Relaxed surfaces of Pb3SnO8 (Immm)

Miller indices refer to the conventional cell with roughly a = 6.7 Å, b = 7.0 Å, c = 7.0 Å. A slab's termination, or an adsorbate's site, needn't be the most stable one. Unless it was free, the lattice is the bulk crystal's, which may come from another functional.

A (001) slab (24 O, 9 Pb and 3 Sn atoms), relaxed in r2SCAN:
36
Lattice="6.7085 0 0 0 6.9604 0 0 0 24.0263" pbc="T T F"
O 1.779 0 7.224
O 4.929 0 7.224
O 0 2.188 8.242
O 0 4.773 8.242
Pb 0 0 8.325
O 3.354 2.142 8.4
O 3.354 4.818 8.4
Sn 3.354 0 8.486
Pb 1.677 3.48 8.59
Pb 5.031 3.48 8.59
O 1.729 0 9.857
O 4.98 0 9.857
O 1.59 3.48 10.69
O 5.118 3.48 10.69
Pb 1.66 0 12.013
Pb 5.048 0 12.013
O 0 1.424 12.013
O 3.354 1.391 12.013
Sn 0 3.48 12.013
Pb 3.354 3.48 12.013
O 0 5.537 12.013
O 3.354 5.569 12.013
O 1.59 3.48 13.336
O 5.118 3.48 13.336
O 1.729 0 14.169
O 4.98 0 14.169
Pb 1.677 3.48 15.436
Pb 5.031 3.48 15.436
Sn 3.354 0 15.54
O 3.354 2.142 15.626
O 3.354 4.818 15.626
Pb 0 0 15.701
O 0 2.188 15.784
O 0 4.773 15.784
O 1.779 0 16.802
O 4.929 0 16.802

A (010) slab (24 O, 9 Pb and 3 Sn atoms), relaxed in r2SCAN:
36
Lattice="6.7085 0 0 0 6.9708 0 0 0 24.161" pbc="T T F"
O 0 3.485 7.25
O 3.354 3.485 7.239
O 1.762 1.264 8.409
O 4.946 1.264 8.409
O 1.762 5.707 8.409
O 4.946 5.707 8.409
Pb 1.675 3.485 8.491
Pb 5.034 3.485 8.491
Pb 0 0 8.59
Sn 3.354 0 8.715
O 0 3.485 10.005
O 3.354 3.485 9.963
O 0 0 10.691
O 3.354 0 10.711
Pb 1.655 0 12.08
Pb 5.053 0 12.08
O 1.603 2.135 12.08
O 5.105 2.135 12.08
Sn 0 3.485 12.08
Pb 3.354 3.485 12.08
O 1.603 4.836 12.08
O 5.105 4.836 12.08
O 3.354 0 13.45
O 0 0 13.47
O 0 3.485 14.156
O 3.354 3.485 14.198
Sn 3.354 0 15.446
Pb 0 0 15.571
Pb 1.675 3.485 15.67
Pb 5.034 3.485 15.67
O 1.762 1.264 15.752
O 4.946 1.264 15.752
O 1.762 5.707 15.752
O 4.946 5.707 15.752
O 0 3.485 16.911
O 3.354 3.485 16.922

A (011) slab (24 O, 9 Pb and 3 Sn atoms), relaxed in r2SCAN with the first 16 atoms held:
36
Lattice="5.9591 0 0 -2.183 5.5448 0 0 0 28.6485" pbc="T T F"
O 4.705 0.854 11.562
O 0.655 3.612 11.588
O 1.743 0.929 12.135
O 3.55 3.582 12.135
Pb 5.947 0.008 13.066
Sn 1.876 2.781 13.066
O 0.202 1.979 13.998
O 2.009 4.632 13.998
O 3.096 1.95 14.545
O -0.954 4.708 14.571
Pb 2.968 0.016 15.529
Pb 4.849 2.778 15.529
O 4.72 0.844 16.513
O 0.628 3.63 16.488
O 1.656 0.814 17.061
O 3.625 3.706 17.061
O 1.427 0.918 7.08
O 3.444 3.88 7.08
Pb 1.943 2.735 8.027
Sn -2.165 5.533 8.213
O 0.004 1.952 8.972
O 1.961 4.826 8.972
O 3.066 1.971 9.663
O -1.02 4.752 9.679
Pb 2.967 0.009 10.61
Pb 4.855 2.78 10.61
Sn 5.939 0.014 17.986
Pb 1.866 2.787 17.989
O 0.066 1.881 18.89
O 2.049 4.795 18.89
O -1.059 4.78 19.519
O 2.949 2.05 19.655
Pb -1.076 2.762 20.47
Pb 0.812 5.534 20.47
O 4.472 1.013 21.577
O 0.41 3.779 21.555

A (013) slab (40 O, 15 Pb and 5 Sn atoms), relaxed in r2SCAN with the first 24 atoms held:
60
Lattice="6.7085 0 0 -3.3542 11.007 0 0 0 26.0283" pbc="T T F"
O 0 6.411 11.337
O 3.354 6.377 11.326
O 1.605 0.407 11.618
O 5.103 0.407 11.618
Pb -1.684 7.696 11.766
Pb 1.684 7.696 11.766
O 1.749 3.978 11.914
O 4.959 3.978 11.914
O 0 8.981 12.195
O 3.354 9.015 12.206
Pb 0 10.997 12.868
Sn 3.354 10.997 12.868
O 0 1.972 13.53
O 3.354 2.006 13.541
O -1.605 7.01 13.822
O 1.605 7.01 13.822
Pb 1.671 3.291 13.97
Pb 5.038 3.291 13.97
O -1.749 10.58 14.118
O 1.749 10.58 14.118
O 0 4.61 14.41
O 3.354 4.576 14.399
Sn 0 6.592 15.072
Pb 3.354 6.592 15.072
O -1.567 8.747 7.151
O 1.567 8.747 7.151
Pb 3.354 8.735 8.276
Sn 0 8.822 8.441
O 0 10.849 8.844
O 3.354 10.864 8.807
O 1.77 4.737 9.396
O 4.938 4.737 9.396
Pb 1.67 1.04 9.602
Pb 5.039 1.04 9.602
O 0 2.357 9.66
O -1.616 8.446 9.726
O 1.616 8.446 9.726
O 3.354 2.34 9.839
Pb 0 4.441 10.514
Sn 3.354 4.418 10.627
O 0 8.588 15.814
O 3.354 8.583 15.921
O 1.722 2.549 15.993
O 4.987 2.549 15.993
Pb -1.673 9.948 16.14
Pb 1.673 9.948 16.14
O -1.595 6.256 16.338
O 1.595 6.256 16.338
O 3.354 0.117 16.756
O 0 0.008 16.901
Sn 3.354 2.269 17.326
Pb 0 2.199 17.482
O 3.354 4.259 17.946
O 0 4.244 18.198
Pb -1.672 5.64 18.407
Pb 1.672 5.64 18.407
O 1.782 1.767 18.5
O 4.926 1.767 18.5
O 0 6.78 19.041
O 3.354 6.708 19.096
